Relaxed crystal structures

SnSi3O8 (P3221), relaxed in r2SCAN:
{"group": "P3_221", "cell": {"a": 10.121, "c": 5.595}, "sites": [["Si", "3a", 0.2753, 0, "2/3"], ["Si", "6c", 0.2332, 0.7261, -0.0415], ["Sn", "3a", 0.7593, 0, "2/3"], ["O", "6c", 0.0707, 0.6879, 0.07], ["O", "6c", 0.045, 0.2067, 0.1062], ["O", "6c", 0.1444, 0.4364, 0.4166], ["O", "6c", 0.2151, 0.5728, 0.8387]]}

GeSi3O8 (P3221), relaxed in r2SCAN:
{"group": "P3_221", "cell": {"a": 9.879, "c": 5.465}, "sites": [["Si", "3a", 0.2704, 0, "2/3"], ["Si", "6c", 0.2321, 0.7295, -0.0144], ["Ge", "3a", 0.7641, 0, "2/3"], ["O", "6c", 0.0659, 0.6958, 0.095], ["O", "6c", 0.0583, 0.2056, 0.1081], ["O", "6c", 0.1408, 0.4336, 0.4362], ["O", "6c", 0.2096, 0.569, 0.871]]}
